Relaxed structures: K5Sr2As3

In K5Sr2As3, every K atom was replaced by Na, Rb or Cs. Each began in the structure of K5Sr2As3, and the atoms and the lattice relaxed within its symmetry.

Rb5Sr2As3 (I4/mmm), held on the lattice of K5Sr2As3, relaxed in PBE (VASP):
{"group": "I4/mmm", "cell": {"a": 5.469, "c": 24.665}, "sites": [["As", "2a", 0, 0, 0], ["As", "4e", 0, 0, 0.3129], ["Rb", "2b", 0, 0, 0.5], ["Rb", "8g", 0, 0.5, 0.0964], ["Sr", "4d", 0, 0.5, 0.25]]}
